Relaxed structures: Pbcn BiVO4(010) on Pbca HfO2(001)

2 cells of BiVO4(010) on 1 of HfO2(001), with [001] along [100]; the film is strained by −0.6% and −4.2% in the plane and +1.9% along its normal. The learned potential PET-MAD placed the film on the substrate, for up to three pairs of terminations. DFT then relaxed up to 6 Å on each side of the interface, with the rest of the substrate held and the rest of the film rigid, and the same atoms of each slab alone.

The interface (16 Bi, 28 Hf, 120 O and 16 V atoms), relaxed in r2SCAN+rVV10:
180
Lattice="5.037 0 0 0 9.9676 0 0 0 56" pbc="T T F"
O 2.62 4.955 7.2
O 4.933 9.943 7.202
O 0.306 2.807 7.463
O 2.214 7.791 7.463
Hf 3.788 3.776 8.226
Hf 3.769 8.76 8.229
Hf 0.967 1.214 8.402
Hf 1.555 6.196 8.401
O 2.897 2.089 8.809
O 4.663 7.073 8.808
O 0.092 4.8 9.526
O 2.43 9.782 9.527
O 2.598 4.78 9.705
O 4.961 9.766 9.705
O 0.425 2.192 10.164
O 2.095 7.175 10.163
Hf 3.688 1.139 10.678
Hf 3.872 6.123 10.676
Hf 1.298 3.841 11.06
Hf 1.223 8.825 11.061
O 3.108 2.874 11.556
O 4.449 7.86 11.556
O 2.475 0.21 12.106
O 0.046 5.194 12.106
O 4.986 0.265 12.276
O 2.572 5.249 12.276
O 0.662 2.902 12.856
O 1.856 7.885 12.856
Hf 3.807 3.836 13.319
Hf 3.749 8.819 13.319
Hf 1.288 1.148 13.684
Hf 1.23 6.132 13.684
O 3.181 2.082 14.146
O 4.375 7.066 14.146
O 2.506 4.749 14.744
O 0.012 9.733 14.744
O 5.025 4.749 14.866
O 2.531 9.733 14.866
O 0.662 2.082 15.463
O 1.856 7.066 15.463
Hf 3.807 1.148 15.925
Hf 3.749 6.132 15.925
Hf 1.288 3.836 16.291
Hf 1.23 8.819 16.291
O 3.181 2.902 16.753
O 4.375 7.885 16.753
O 2.506 0.234 17.35
O 0.012 5.218 17.35
O 5.025 0.234 17.473
O 2.531 5.218 17.473
O 0.662 2.902 18.07
O 1.856 7.885 18.07
Hf 3.807 3.836 18.532
Hf 3.749 8.819 18.532
Hf 1.288 1.148 18.898
Hf 1.23 6.132 18.898
O 3.181 2.082 19.36
O 4.375 7.066 19.36
O 0.036 9.709 19.946
O 2.482 4.718 19.954
O 5.004 4.76 20.1
O 2.558 9.753 20.11
O 0.617 2.097 20.649
O 1.892 7.07 20.665
Hf 3.733 6.115 21.147
Hf 3.827 1.149 21.168
Hf 1.223 3.83 21.527
Hf 1.292 8.832 21.512
O 4.52 7.783 22.032
O 2.997 2.81 22.067
O 0.058 0.198 22.581
O 2.598 0.174 22.649
O 4.97 5.128 22.628
O 2.485 5.218 22.612
O 0.429 2.809 23.243
O 1.976 7.899 23.297
Hf 3.635 3.793 23.826
Hf 3.907 8.767 23.791
Hf 1.331 1.22 24.036
Hf 1.147 6.232 23.971
O 4.287 6.871 24.545
O 3.15 1.986 24.624
O 1.746 4.571 24.896
O 0.232 9.79 25.026
O 2.842 9.291 25.619
O 0.945 2.302 25.89
O 3.805 4.043 26.005
O 1.33 7.129 25.959
V 2.087 3.538 26.555
Bi 4.389 1.082 26.771
V 1.958 8.48 26.831
Bi 4.496 6.021 26.915
O 1.331 4.734 27.514
O 1.085 9.704 27.713
O 2.702 2.495 27.819
O 3.063 7.688 27.877
O 0.2 2.311 28.66
O 0.439 7.265 28.687
O 3.767 4.967 28.836
O 3.708 0.005 28.913
V 4.506 8.534 29.52
V 4.476 3.542 29.57
Bi 1.962 1.131 29.708
Bi 1.991 6.056 29.852
O 3.354 2.813 30.623
O 0.622 4.173 30.61
O 3.436 7.735 30.59
O 0.592 9.159 30.604
O 3.058 0.287 31.982
O 0.911 1.703 31.982
O 3.058 5.271 31.982
O 0.911 6.687 31.982
Bi 4.503 3.491 32.847
Bi 4.503 8.475 32.847
V 1.986 0.998 33.07
V 1.986 5.981 33.07
O 2.855 2.27 33.92
O 1.105 4.723 33.93
O 2.855 7.254 33.92
O 1.105 9.707 33.93
O 0.336 2.272 34.73
O 3.623 4.722 34.719
O 0.336 7.256 34.73
O 3.623 9.706 34.719
V 4.504 0.998 35.578
V 4.504 5.982 35.578
Bi 1.983 3.493 35.804
Bi 1.983 8.476 35.804
O 0.541 0.288 36.664
O 3.43 1.703 36.668
O 0.541 5.272 36.664
O 3.43 6.686 36.668
O 0.897 2.745 38.051
O 3.069 4.237 38.051
O 0.897 7.729 38.051
O 3.069 9.221 38.051
Bi 4.501 0.996 38.912
Bi 4.501 5.98 38.912
V 1.984 3.489 39.117
V 1.984 8.473 39.117
O 2.822 2.222 39.98
O 1.145 4.752 39.987
O 2.822 7.206 39.98
O 1.145 9.736 39.987
O 0.302 2.224 40.818
O 3.665 4.75 40.812
O 0.302 7.208 40.818
O 3.665 9.734 40.812
V 4.502 3.489 41.684
V 4.502 8.473 41.684
Bi 1.982 0.995 41.886
Bi 1.982 5.979 41.886
O 3.416 2.744 42.749
O 0.548 4.237 42.75
O 3.416 7.727 42.749
O 0.548 9.221 42.75
O 3.092 0.292 44.137
O 0.882 1.7 44.141
O 3.092 5.276 44.137
O 0.882 6.684 44.141
Bi 4.504 3.497 45.016
Bi 4.504 8.48 45.016
V 1.99 0.999 45.189
V 1.99 5.983 45.189
O 2.812 2.306 46.027
O 1.153 4.688 46.035
O 2.812 7.29 46.027
O 1.153 9.672 46.035
O 0.32 2.278 46.913
O 3.644 4.724 46.886
O 0.32 7.262 46.913
O 3.644 9.708 46.886
V 4.499 1 47.821
Bi 1.983 3.499 47.849
V 4.499 5.983 47.821
Bi 1.983 8.483 47.849
O 0.573 0.24 48.793
O 3.375 1.738 48.791
O 0.573 5.224 48.793
O 3.375 6.722 48.791

The strained slab of Pbcn BiVO4(010) alone (16 Bi, 64 O and 16 V atoms), relaxed in r2SCAN+rVV10:
96
Lattice="5.037 0 0 0 9.9676 0 0 0 36" pbc="T T F"
O 0.833 2.773 6.588
O 3.067 4.277 6.582
O 0.832 7.76 6.587
O 3.068 9.26 6.581
Bi 4.519 0.957 7.525
V 1.983 3.474 7.55
Bi 4.519 5.941 7.525
V 1.983 8.459 7.548
O 2.852 2.171 8.417
O 2.85 7.154 8.415
O 1.131 4.701 8.533
O 1.133 9.688 8.532
O 0.305 2.139 9.347
O 3.693 4.771 9.322
O 0.305 7.123 9.346
O 3.692 9.754 9.322
V 4.548 3.481 10.165
V 4.548 8.465 10.165
Bi 2.009 0.97 10.356
Bi 2.008 5.954 10.355
O 3.427 2.803 11.211
O 0.613 4.177 11.232
O 3.426 7.786 11.211
O 0.612 9.161 11.232
O 3.087 0.284 12.618
O 0.94 1.7 12.618
O 3.087 5.268 12.618
O 0.94 6.684 12.618
Bi 4.532 3.488 13.483
Bi 4.532 8.472 13.483
V 2.015 0.994 13.706
V 2.015 5.978 13.706
O 2.883 2.267 14.556
O 1.134 4.72 14.566
O 2.883 7.251 14.556
O 1.134 9.704 14.566
O 0.364 2.269 15.366
O 3.652 4.719 15.355
O 0.364 7.252 15.366
O 3.652 9.703 15.355
V 4.532 0.995 16.214
V 4.532 5.979 16.214
Bi 2.012 3.489 16.44
Bi 2.012 8.473 16.44
O 0.57 0.285 17.301
O 3.458 1.699 17.304
O 0.57 5.269 17.301
O 3.458 6.683 17.304
O 0.926 2.742 18.687
O 3.098 4.234 18.688
O 0.926 7.726 18.687
O 3.098 9.218 18.688
Bi 4.53 0.993 19.549
Bi 4.53 5.976 19.549
V 2.012 3.486 19.753
V 2.012 8.47 19.753
O 2.85 2.219 20.616
O 1.174 4.748 20.623
O 2.85 7.202 20.616
O 1.174 9.732 20.623
O 3.694 4.747 21.448
O 3.694 9.731 21.448
O 0.331 2.221 21.454
O 0.331 7.205 21.454
V 4.531 3.486 22.32
V 4.531 8.47 22.32
Bi 2.011 0.992 22.522
Bi 2.011 5.976 22.522
O 3.445 2.74 23.385
O 0.577 4.234 23.386
O 3.445 7.724 23.385
O 0.577 9.218 23.386
O 3.121 0.289 24.773
O 0.91 1.696 24.777
O 3.121 5.273 24.773
O 0.91 6.68 24.777
Bi 4.533 3.493 25.652
Bi 4.533 8.477 25.652
V 2.018 0.996 25.825
V 2.018 5.98 25.825
O 2.84 2.303 26.663
O 1.182 4.685 26.671
O 2.84 7.287 26.663
O 1.182 9.669 26.671
O 0.348 2.275 27.549
O 3.672 4.721 27.522
O 0.348 7.259 27.549
O 3.672 9.704 27.522
V 4.528 0.996 28.457
Bi 2.011 3.496 28.484
V 4.528 5.98 28.457
Bi 2.011 8.479 28.484
O 0.601 0.237 29.43
O 3.404 1.735 29.427
O 0.601 5.221 29.43
O 3.404 6.718 29.427
